Relaxed point defects in BeAl4GeN6 (P21)

Each is one defect in a periodic cell, named by the atoms that it adds and removes. Nearby atoms may have rearranged, and its site needn't be the most stable one. Unless it was free, the lattice is the bulk crystal's, which may come from another functional.

One N vacancy (Al64Be16Ge16N95, charge +2, atomic moments summing to 0.6 μB), relaxed in HSE06:
191
Lattice="6.1244 -9.8633 0.0009 6.1244 9.8633 0.0009 -0.0254 0 15.9261" pbc="T T T"
N 6.907 -7.951 0.426
Be 3.814 -4.938 0.419
Ge 6.883 -4.926 0.436
N 3.779 -3.113 0.39
N 9.902 -3.131 0.385
Be 3.822 -0.472 0.414
Ge 0.763 0.002 0.423
Ge 6.904 -0.032 0.435
Be 9.937 -0.003 0.422
N 9.891 1.808 0.393
Be 3.813 4.948 0.411
Ge 6.933 4.964 0.449
N 6.936 -3.042 0.458
N 6.944 1.876 0.489
N 6.931 6.846 0.456
Be 6.885 -7.365 2.126
N 3.82 -5.501 2.095
Ge 9.925 -2.445 2.124
N 0.762 -0.654 2.144
N 3.83 -0.606 2.078
N 9.945 -0.57 2.091
Ge 9.93 2.482 2.133
N 3.829 4.379 2.088
Be 6.892 7.427 2.146
N 6.887 -5.604 2.151
Ge 3.809 -2.511 2.157
Be 6.901 -2.454 2.153
N 6.889 -0.677 2.157
Ge 3.863 2.539 2.198
Be 6.929 2.489 2.166
N 6.887 4.263 2.157
N 2.287 1.888 2.936
N 5.393 -7.961 2.979
Al 5.363 -4.949 3.024
Al 8.391 -4.923 3.022
N 2.238 -3.046 3.005
N 5.392 -3.048 2.999
N 8.373 -3.037 2.999
Al 2.288 -0.023 3.001
Al 5.369 -0.033 3.014
Al 8.41 -0.007 3.023
Al 11.484 0 3.014
N 5.405 1.88 2.984
N 8.377 1.894 3.006
Al 8.408 4.917 3.034
Al 5.384 4.959 3.022
N 5.382 6.843 2.985
Al 5.36 -7.394 4.796
N 5.353 -5.51 4.803
N 8.416 -5.513 4.789
Al 2.276 -2.46 4.811
Al 5.362 -2.467 4.808
Al 8.404 -2.457 4.808
N 2.293 -0.571 4.783
N 5.351 -0.579 4.794
N 8.413 -0.574 4.801
N 11.476 -0.568 4.796
Al 2.287 2.472 4.799
Al 5.367 2.476 4.82
Al 8.408 2.47 4.815
N 5.353 4.356 4.79
N 8.412 4.353 4.809
Al 5.357 7.412 4.799
N 6.891 -7.978 5.698
Al 3.821 -4.93 5.722
Al 6.883 -4.934 5.721
N 3.818 -3.04 5.706
N 6.884 -3.049 5.716
N 9.945 -3.039 5.704
Al 0.76 -0.001 5.713
Al 3.821 -0.001 5.716
Al 6.883 -0.004 5.722
Al 9.945 0.004 5.72
N 3.822 1.89 5.696
N 6.881 1.883 5.717
N 9.948 1.891 5.707
Al 3.82 4.939 5.714
Al 6.883 4.936 5.725
N 6.877 6.821 5.713
Al 6.882 -7.399 7.505
N 3.814 -5.509 7.507
N 6.881 -5.513 7.503
Al 3.815 -2.466 7.507
Al 6.879 -2.467 7.512
Al 9.94 -2.464 7.505
N 0.757 -0.577 7.499
N 3.815 -0.576 7.501
N 6.878 -0.58 7.506
N 9.939 -0.577 7.505
Al 3.816 2.467 7.504
Al 6.878 2.466 7.516
Al 9.94 2.467 7.507
N 3.816 4.354 7.498
N 6.877 4.352 7.506
Al 6.877 7.399 7.511
N 5.349 -7.977 8.417
Al 5.348 -4.932 8.419
Al 8.41 -4.93 8.424
N 2.284 -3.041 8.425
N 5.346 -3.045 8.424
N 8.411 -3.043 8.425
Al 2.285 0 8.424
Al 5.346 -0.001 8.421
Al 8.408 0.001 8.427
Al 11.472 -0.001 8.419
N 2.288 1.889 8.424
N 5.343 1.887 8.427
N 8.408 1.889 8.428
Al 5.346 4.933 8.42
Al 8.408 4.933 8.427
N 5.346 6.819 8.423
Al 5.342 -7.397 10.202
N 5.346 -5.511 10.214
N 8.408 -5.505 10.224
Al 2.282 -2.461 10.212
Al 5.344 -2.464 10.209
Al 8.408 -2.46 10.212
N 2.284 -0.571 10.224
N 5.344 -0.577 10.218
N 8.403 -0.571 10.227
N 11.471 -0.579 10.216
Al 2.284 2.471 10.211
Al 5.339 2.468 10.214
Al 8.402 2.47 10.214
N 5.345 4.352 10.216
N 8.403 4.358 10.226
Al 5.345 7.399 10.209
N 6.875 -7.975 11.123
Al 3.823 -4.924 11.121
Al 6.866 -4.92 11.124
N 3.813 -3.038 11.13
N 6.876 -3.036 11.131
N 9.938 -3.039 11.131
Al 0.743 0.003 11.127
Al 3.823 0.008 11.125
Al 6.864 0.004 11.136
Al 9.947 0.006 11.123
N 6.865 1.891 11.142
N 9.935 1.89 11.125
Al 3.824 4.943 11.119
Al 6.866 4.941 11.131
N 6.875 6.826 11.134
N 3.811 1.895 11.152
Al 6.84 -7.397 12.885
N 3.85 -5.505 12.928
N 6.845 -5.501 12.935
Al 3.819 -2.471 12.907
Al 6.865 -2.461 12.909
Al 9.947 -2.464 12.908
N 0.724 -0.56 12.945
N 3.855 -0.562 12.939
N 9.977 -0.568 12.932
Al 3.81 2.48 12.926
Al 6.869 2.466 12.912
Al 9.935 2.462 12.9
N 3.858 4.368 12.935
N 6.837 4.362 12.946
Al 6.865 7.399 12.914
N 6.833 -0.558 12.953
N 5.331 -8.06 13.77
Be 5.326 -4.915 13.77
Ge 8.42 -4.899 13.782
N 5.343 -3.139 13.764
N 2.28 -3.036 13.839
N 8.404 -3.032 13.836
Ge 2.297 0.011 13.796
Be 5.323 -0.001 13.797
Ge 8.423 0.013 13.803
Be 11.449 0.022 13.782
N 5.315 1.799 13.837
N 8.398 1.896 13.844
Ge 8.423 4.947 13.797
Be 5.333 4.972 13.757
N 5.342 6.735 13.776
N 2.267 1.904 13.864
Be 1.931 2.606 15.339
Ge 5.273 -7.386 15.485
N 8.419 -5.61 15.528
N 5.286 -5.493 15.472
Be 2.268 -2.496 15.502
Ge 5.342 -2.517 15.49
Be 8.413 -2.468 15.508
N 8.44 -0.662 15.542
N 2.323 -0.641 15.545
N 5.281 -0.598 15.489
N 11.42 -0.566 15.473
Ge 5.473 2.549 15.495
Be 8.442 2.476 15.5
N 8.444 4.276 15.542
N 5.31 4.392 15.487
Ge 5.318 7.402 15.498

One N vacancy (Al64Be16Ge16N95, charge +1), relaxed in HSE06:
191
Lattice="6.1244 -9.8633 0.0009 6.1244 9.8633 0.0009 -0.0254 0 15.9261" pbc="T T T"
N 6.905 -7.953 0.419
Be 3.808 -4.943 0.419
Ge 6.883 -4.928 0.435
N 3.78 -3.119 0.391
N 9.899 -3.118 0.382
Be 3.829 -0.442 0.418
Ge 0.764 0.002 0.424
Ge 6.905 -0.005 0.44
Be 9.936 -0.004 0.423
N 9.891 1.804 0.393
Ge 6.907 4.938 0.435
Be 3.831 4.956 0.418
N 6.935 -3.043 0.457
N 6.939 1.888 0.478
N 6.931 6.836 0.455
Ge 3.914 2.497 2.001
Be 6.915 -7.373 2.121
N 6.891 -5.606 2.149
N 3.825 -5.506 2.097
Ge 9.928 -2.452 2.125
N 0.768 -0.659 2.144
N 3.838 -0.611 2.08
N 9.949 -0.574 2.095
Ge 9.936 2.476 2.132
N 3.838 4.377 2.076
Be 6.895 7.418 2.142
Ge 3.812 -2.509 2.154
Be 6.905 -2.455 2.152
N 6.893 -0.683 2.157
Be 6.923 2.474 2.161
N 6.889 4.258 2.155
N 2.323 1.896 2.896
N 5.402 -7.966 2.98
Al 5.37 -4.952 3.02
Al 8.418 -4.945 3.004
N 5.394 -3.053 3
N 2.243 -3.05 3.005
N 8.376 -3.046 2.999
Al 2.298 -0.002 2.988
Al 5.377 -0.013 3.013
Al 8.412 -0.009 3.02
Al 11.49 -0.004 3.012
N 5.413 1.884 2.984
N 8.389 1.889 3.012
Al 5.372 4.94 3.01
Al 8.405 4.912 3.024
N 5.386 6.837 2.987
Al 2.311 2.468 4.749
Al 5.368 -7.396 4.791
N 5.354 -5.512 4.804
N 8.421 -5.513 4.785
Al 2.279 -2.456 4.803
Al 5.365 -2.466 4.803
Al 8.406 -2.463 4.802
N 2.299 -0.567 4.776
N 5.354 -0.58 4.795
N 8.415 -0.578 4.804
N 11.48 -0.571 4.798
Al 5.365 2.474 4.785
Al 8.409 2.469 4.812
N 5.356 4.36 4.792
N 8.416 4.353 4.807
Al 5.36 7.407 4.794
N 6.909 -7.974 5.683
Al 3.822 -4.929 5.718
Al 6.891 -4.938 5.712
N 6.886 -3.05 5.717
N 3.82 -3.038 5.706
N 9.947 -3.039 5.706
Al 0.767 0.004 5.705
Al 3.825 0.006 5.709
Al 6.883 0 5.719
Al 9.947 0.003 5.718
N 3.828 1.893 5.694
N 6.88 1.887 5.718
N 9.953 1.892 5.71
Al 3.823 4.935 5.708
Al 6.883 4.935 5.719
N 6.882 6.823 5.714
Al 6.889 -7.398 7.492
N 3.814 -5.507 7.507
N 6.883 -5.511 7.5
Al 3.816 -2.463 7.504
Al 6.88 -2.465 7.51
Al 9.941 -2.463 7.504
N 0.759 -0.573 7.496
N 3.817 -0.573 7.499
N 6.878 -0.577 7.507
N 9.939 -0.574 7.508
Al 3.818 2.469 7.496
Al 6.876 2.468 7.513
Al 9.939 2.468 7.508
N 3.817 4.357 7.498
N 6.878 4.356 7.506
Al 6.878 7.401 7.508
N 5.354 -7.974 8.412
Al 5.349 -4.931 8.416
Al 8.411 -4.929 8.422
N 2.285 -3.039 8.425
N 5.347 -3.042 8.424
N 8.411 -3.04 8.427
Al 2.287 0.004 8.422
Al 5.346 0.003 8.422
Al 8.407 0.005 8.429
Al 11.474 0.002 8.416
N 2.29 1.892 8.422
N 5.343 1.891 8.432
N 8.406 1.893 8.434
Al 5.346 4.934 8.42
Al 8.407 4.934 8.429
N 5.347 6.822 8.424
Al 5.34 -7.395 10.2
N 5.345 -5.509 10.211
N 8.406 -5.502 10.222
Al 2.281 -2.46 10.214
Al 5.343 -2.46 10.21
Al 8.405 -2.455 10.215
N 2.284 -0.569 10.223
N 5.343 -0.573 10.219
N 8.399 -0.566 10.23
N 11.47 -0.577 10.214
Al 2.285 2.474 10.213
Al 5.338 2.471 10.224
Al 8.392 2.473 10.228
N 5.343 4.356 10.216
N 8.401 4.361 10.227
Al 5.344 7.399 10.211
N 6.873 -7.974 11.121
Al 3.821 -4.924 11.124
Al 6.864 -4.918 11.126
N 3.813 -3.037 11.13
N 6.873 -3.033 11.131
N 9.936 -3.036 11.13
Al 0.742 0.004 11.129
Al 3.822 0.012 11.13
Al 6.86 0.014 11.146
Al 9.945 0.009 11.126
N 9.934 1.893 11.124
Al 3.822 4.943 11.126
Al 6.863 4.937 11.142
N 6.874 6.826 11.134
N 3.807 1.897 11.157
N 6.857 1.9 11.167
Al 6.836 -7.395 12.889
N 3.847 -5.504 12.927
N 6.841 -5.5 12.932
Al 3.817 -2.472 12.913
Al 6.861 -2.457 12.913
Al 9.946 -2.465 12.914
N 0.722 -0.563 12.942
N 3.849 -0.565 12.938
N 9.972 -0.568 12.931
Al 3.815 2.476 12.944
Al 9.925 2.461 12.905
N 3.85 4.367 12.933
N 6.834 4.363 12.95
Al 6.862 7.394 12.919
N 6.828 -0.556 12.956
Al 6.832 2.463 12.97
N 5.326 -8.061 13.767
Be 5.322 -4.916 13.774
Ge 8.417 -4.9 13.785
N 5.341 -3.139 13.767
N 2.279 -3.039 13.838
N 8.4 -3.031 13.834
Ge 2.295 0.011 13.8
Be 5.312 0.022 13.813
Ge 8.418 0.017 13.809
Be 11.446 0.021 13.784
N 8.394 1.894 13.846
Ge 8.417 4.94 13.806
Be 5.331 4.955 13.791
N 5.339 6.734 13.777
N 5.29 1.803 13.882
N 2.258 1.902 13.86
Be 1.95 2.6 15.35
Ge 5.27 -7.389 15.486
N 8.415 -5.607 15.526
N 5.284 -5.495 15.47
Be 2.266 -2.503 15.509
Ge 5.341 -2.511 15.496
Be 8.41 -2.463 15.511
N 8.437 -0.661 15.545
N 2.326 -0.643 15.547
N 5.282 -0.599 15.495
N 11.422 -0.566 15.471
Be 8.397 2.464 15.519
N 8.443 4.274 15.547
N 5.295 4.386 15.485
Ge 5.321 7.398 15.501
Ge 5.292 2.494 15.634

One N vacancy (Al64Be16Ge16N95, atomic moments summing to 0.7 μB), relaxed in HSE06:
191
Lattice="6.1244 -9.8633 0.0009 6.1244 9.8633 0.0009 -0.0254 0 15.9261" pbc="T T T"
N 6.906 -7.959 0.446
Be 3.814 -4.94 0.417
Ge 6.892 -4.93 0.44
N 3.786 -3.119 0.392
N 9.906 -3.12 0.379
Be 3.829 -0.367 0.431
Ge 0.771 0.001 0.434
Ge 6.916 0.017 0.434
Be 9.941 -0.007 0.421
N 9.901 1.8 0.391
Be 3.845 4.936 0.42
Ge 6.91 4.934 0.421
N 6.938 -3.041 0.457
N 6.995 1.898 0.451
N 6.942 6.838 0.456
Ge 3.75 2.43 1.927
N 3.816 -5.508 2.097
Be 6.899 -2.451 2.148
Ge 9.923 -2.464 2.124
N 3.812 -0.606 2.093
N 9.94 -0.581 2.095
Be 6.884 2.473 2.131
Ge 9.914 2.473 2.129
N 6.883 4.258 2.144
N 3.813 4.359 2.071
Be 6.888 7.411 2.142
Be 6.889 -7.386 2.168
N 6.878 -5.605 2.155
Ge 3.801 -2.497 2.153
N 0.755 -0.671 2.151
N 6.879 -0.677 2.151
N 5.354 1.895 2.947
N 5.364 -7.97 2.992
Al 5.359 -4.951 3.018
Al 8.415 -4.958 3.006
N 2.238 -3.054 3.008
N 5.383 -3.051 2.999
N 8.367 -3.048 3
Al 2.267 0.011 3.017
Al 5.357 0.012 2.998
Al 8.399 -0.011 3.015
Al 11.477 -0.005 3.012
N 2.195 1.887 3.023
N 8.367 1.886 3.008
Al 5.345 4.904 2.99
Al 8.392 4.91 3.016
N 5.378 6.819 2.985
Al 5.335 2.467 4.748
Al 5.355 -7.399 4.797
N 5.347 -5.513 4.805
N 8.408 -5.505 4.802
Al 2.271 -2.465 4.805
Al 5.356 -2.46 4.796
Al 8.398 -2.466 4.798
N 2.286 -0.584 4.799
N 5.342 -0.575 4.789
N 8.406 -0.58 4.803
N 11.473 -0.578 4.8
Al 2.273 2.471 4.792
Al 8.392 2.466 4.804
N 5.344 4.354 4.788
N 8.408 4.351 4.804
Al 5.355 7.397 4.786
N 6.874 -7.976 5.727
Al 3.815 -4.931 5.714
Al 6.879 -4.933 5.716
N 3.816 -3.042 5.708
N 6.875 -3.045 5.718
N 9.941 -3.039 5.707
Al 0.756 0.002 5.714
Al 3.815 0.008 5.709
Al 6.871 0.003 5.71
Al 9.939 0.001 5.714
N 3.813 1.893 5.705
N 6.859 1.888 5.705
N 9.936 1.89 5.711
Al 3.818 4.934 5.706
Al 6.871 4.926 5.71
N 6.873 6.814 5.716
Al 6.878 -7.394 7.512
N 3.816 -5.507 7.506
N 6.88 -5.506 7.508
Al 3.816 -2.462 7.502
Al 6.878 -2.462 7.508
Al 9.941 -2.463 7.502
N 0.756 -0.578 7.506
N 3.816 -0.573 7.503
N 6.876 -0.574 7.503
N 9.94 -0.575 7.508
Al 3.816 2.47 7.498
Al 6.87 2.466 7.501
Al 9.939 2.467 7.505
N 3.816 4.359 7.502
N 6.877 4.354 7.503
Al 6.877 7.398 7.507
N 5.346 -7.973 8.428
Al 5.348 -4.927 8.419
Al 8.411 -4.926 8.424
N 2.286 -3.039 8.424
N 5.346 -3.039 8.426
N 8.41 -3.037 8.426
Al 2.286 0.006 8.424
Al 5.346 0.006 8.421
Al 8.407 0.006 8.425
Al 11.473 0.002 8.421
N 2.287 1.894 8.429
N 5.343 1.893 8.43
N 8.404 1.894 8.423
Al 5.347 4.933 8.419
Al 8.408 4.935 8.422
N 5.346 6.822 8.426
Al 5.351 -7.393 10.212
N 5.353 -5.506 10.214
N 8.413 -5.498 10.223
Al 2.289 -2.456 10.213
Al 5.35 -2.458 10.213
Al 8.411 -2.455 10.215
N 2.29 -0.567 10.223
N 5.351 -0.571 10.219
N 8.409 -0.567 10.224
N 11.478 -0.575 10.218
Al 2.292 2.477 10.218
Al 5.349 2.471 10.221
Al 8.408 2.476 10.214
N 5.352 4.359 10.216
N 8.413 4.365 10.22
Al 5.35 7.402 10.212
N 6.884 -7.969 11.135
Al 3.829 -4.921 11.126
Al 6.873 -4.92 11.133
N 3.819 -3.035 11.13
N 6.88 -3.035 11.131
N 9.942 -3.036 11.129
Al 0.751 0.009 11.136
Al 3.829 0.016 11.131
Al 6.872 0.016 11.143
Al 9.953 0.011 11.128
N 3.814 1.9 11.147
N 6.881 1.9 11.137
N 9.943 1.895 11.124
Al 3.83 4.943 11.129
Al 6.875 4.943 11.137
N 6.883 6.831 11.131
Al 6.866 -7.395 12.914
N 3.865 -5.501 12.925
N 6.855 -5.499 12.936
Al 3.829 -2.468 12.916
Al 6.874 -2.461 12.918
Al 9.956 -2.464 12.915
N 0.738 -0.558 12.945
N 3.859 -0.566 12.934
N 6.851 -0.567 12.945
N 9.986 -0.568 12.928
Al 3.848 2.473 12.942
Al 6.868 2.47 12.937
Al 9.95 2.463 12.909
N 3.862 4.367 12.931
N 6.861 4.37 12.934
Al 6.875 7.4 12.92
N 5.347 -8.061 13.774
Be 5.336 -4.915 13.782
Ge 8.433 -4.908 13.796
N 5.351 -3.135 13.772
N 2.291 -3.035 13.836
N 8.413 -3.036 13.832
Ge 2.312 0.016 13.809
Be 5.337 0.038 13.791
Ge 8.431 0.018 13.807
Be 11.46 0.022 13.79
N 5.357 1.796 13.786
N 8.42 1.894 13.83
Ge 8.434 4.944 13.806
Be 5.352 4.961 13.793
N 5.352 6.744 13.77
N 2.291 1.904 13.879
Be 2.036 2.571 15.435
Ge 5.289 -7.392 15.501
N 8.425 -5.603 15.533
N 5.294 -5.496 15.472
Be 2.276 -2.495 15.514
Ge 5.344 -2.493 15.502
Be 8.418 -2.463 15.511
N 8.444 -0.665 15.539
N 5.287 -0.581 15.493
N 11.431 -0.569 15.473
Be 8.41 2.459 15.517
N 8.46 4.278 15.542
N 5.325 4.407 15.453
Ge 5.331 7.393 15.503
N 2.332 -0.644 15.551
Ge 5.3 2.467 15.575

One N vacancy (Al64Be16Ge16N95, charge -1), relaxed in HSE06:
191
Lattice="6.1244 -9.8633 0.0009 6.1244 9.8633 0.0009 -0.0254 0 15.9261" pbc="T T T"
Be 3.819 -4.94 0.415
Ge 6.901 -4.936 0.443
N 3.792 -3.12 0.39
N 9.911 -3.117 0.375
Be 3.831 -0.323 0.433
Ge 0.774 0.002 0.442
Ge 6.927 0.034 0.429
Be 9.943 -0.012 0.418
N 9.906 1.794 0.387
N 7.061 1.898 0.438
Be 3.862 4.927 0.416
Ge 6.909 4.928 0.405
N 6.884 -7.966 0.474
N 6.943 -3.044 0.458
N 6.953 6.84 0.457
Ge 3.583 2.402 1.837
N 3.808 -5.512 2.096
Ge 3.793 -2.49 2.148
Ge 9.92 -2.473 2.121
Be 6.894 -2.448 2.145
N 6.868 -0.677 2.147
N 3.792 -0.603 2.097
N 9.933 -0.587 2.098
Be 6.855 2.468 2.1
Ge 9.893 2.468 2.123
N 6.878 4.256 2.134
N 3.793 4.358 2.062
Be 6.885 7.406 2.139
Be 6.861 -7.4 2.204
N 6.867 -5.607 2.163
N 0.745 -0.681 2.158
N 5.299 1.901 2.902
N 5.329 -7.973 3.006
Al 5.35 -4.951 3.015
Al 8.411 -4.966 3.006
N 2.235 -3.058 3.01
N 5.375 -3.052 2.998
N 8.361 -3.049 3.003
Al 2.245 0.024 3.034
Al 5.338 0.033 2.978
Al 8.387 -0.012 3.009
Al 11.469 -0.005 3.011
N 8.352 1.883 3.012
Al 5.326 4.878 2.969
Al 8.381 4.907 3.007
N 5.373 6.807 2.984
N 2.097 1.875 3.112
Al 5.305 2.46 4.707
Al 5.346 -7.401 4.802
N 5.341 -5.513 4.809
N 8.398 -5.498 4.815
Al 2.266 -2.469 4.804
Al 5.35 -2.453 4.788
Al 8.393 -2.466 4.795
N 2.278 -0.595 4.815
N 5.333 -0.569 4.781
N 8.4 -0.58 4.804
N 11.468 -0.581 4.804
Al 2.244 2.475 4.824
Al 8.379 2.465 4.797
N 5.334 4.35 4.782
N 8.402 4.351 4.803
Al 5.351 7.391 4.778
Al 3.809 -4.93 5.71
Al 6.871 -4.927 5.719
N 3.814 -3.042 5.709
N 6.867 -3.039 5.719
N 9.937 -3.037 5.708
Al 0.748 0.006 5.719
Al 3.807 0.012 5.706
Al 6.861 0.009 5.7
Al 9.933 0.003 5.711
N 3.801 1.895 5.713
N 6.838 1.893 5.691
N 9.923 1.891 5.716
Al 3.813 4.934 5.703
Al 6.86 4.92 5.7
N 6.867 6.809 5.717
N 6.846 -7.974 5.767
Al 6.87 -7.388 7.532
N 3.818 -5.504 7.505
N 6.878 -5.499 7.515
Al 3.816 -2.458 7.499
Al 6.876 -2.456 7.506
Al 9.941 -2.461 7.499
N 0.755 -0.579 7.512
N 3.816 -0.57 7.505
N 6.875 -0.568 7.499
N 9.941 -0.572 7.508
Al 3.815 2.473 7.499
Al 6.864 2.467 7.489
Al 9.939 2.469 7.504
N 3.816 4.363 7.504
N 6.876 4.356 7.499
Al 6.876 7.398 7.504
N 5.34 -7.97 8.442
Al 5.347 -4.922 8.423
Al 8.412 -4.922 8.426
N 2.286 -3.037 8.421
N 5.345 -3.034 8.426
N 8.409 -3.033 8.423
Al 2.286 0.01 8.425
Al 5.346 0.01 8.421
Al 8.407 0.009 8.42
Al 11.473 0.005 8.425
N 2.286 1.898 8.436
N 5.341 1.896 8.429
N 8.402 1.897 8.413
Al 5.348 4.935 8.418
Al 8.408 4.937 8.416
N 5.346 6.823 8.425
Al 5.36 -7.39 10.225
N 5.36 -5.503 10.215
N 8.419 -5.495 10.222
Al 2.295 -2.452 10.212
Al 5.356 -2.454 10.215
Al 8.416 -2.454 10.215
N 2.296 -0.563 10.222
N 5.357 -0.568 10.217
N 8.417 -0.566 10.217
N 11.486 -0.572 10.22
Al 2.298 2.48 10.226
Al 5.356 2.473 10.224
Al 8.419 2.479 10.205
N 5.359 4.362 10.213
N 8.422 4.369 10.211
Al 5.356 7.404 10.214
N 6.894 -7.964 11.148
Al 3.835 -4.919 11.127
Al 6.881 -4.922 11.141
N 3.825 -3.033 11.127
N 6.885 -3.036 11.128
N 9.948 -3.035 11.125
Al 0.759 0.013 11.143
Al 3.836 0.021 11.136
Al 6.88 0.021 11.142
Al 9.958 0.012 11.129
N 3.819 1.903 11.145
N 6.9 1.902 11.115
N 9.95 1.897 11.121
Al 3.837 4.941 11.135
Al 6.884 4.946 11.132
N 6.89 6.835 11.125
Al 6.894 -7.399 12.944
N 3.877 -5.501 12.92
N 6.867 -5.503 12.938
Al 3.838 -2.467 12.919
Al 6.884 -2.467 12.921
Al 9.963 -2.465 12.916
N 0.752 -0.556 12.945
N 3.866 -0.57 12.929
N 6.87 -0.577 12.935
N 9.996 -0.569 12.924
Al 6.89 2.474 12.923
Al 9.969 2.463 12.911
N 3.87 4.366 12.928
N 6.88 4.375 12.92
Al 6.886 7.405 12.92
Al 3.873 2.467 12.957
N 5.401 1.784 13.725
N 5.361 -8.063 13.777
Be 5.347 -4.917 13.787
Ge 8.445 -4.919 13.809
N 5.359 -3.137 13.773
N 2.3 -3.035 13.833
N 8.422 -3.044 13.829
Ge 2.327 0.021 13.818
Ge 8.441 0.018 13.807
Be 11.471 0.021 13.794
Be 5.356 0.051 13.777
N 8.44 1.892 13.816
Ge 8.444 4.944 13.807
Be 5.368 4.964 13.797
N 5.362 6.753 13.76
N 2.316 1.902 13.91
N 5.345 4.43 15.429
Ge 5.299 -7.398 15.51
N 8.436 -5.6 15.545
N 5.302 -5.498 15.472
Be 2.282 -2.491 15.517
Ge 5.35 -2.485 15.505
Be 8.424 -2.466 15.51
N 8.451 -0.674 15.533
N 5.295 -0.578 15.49
N 11.437 -0.573 15.472
Be 8.425 2.453 15.514
N 8.475 4.28 15.538
Ge 5.34 7.387 15.503
N 2.336 -0.649 15.554
Ge 5.291 2.424 15.572
Be 2.121 2.535 15.563
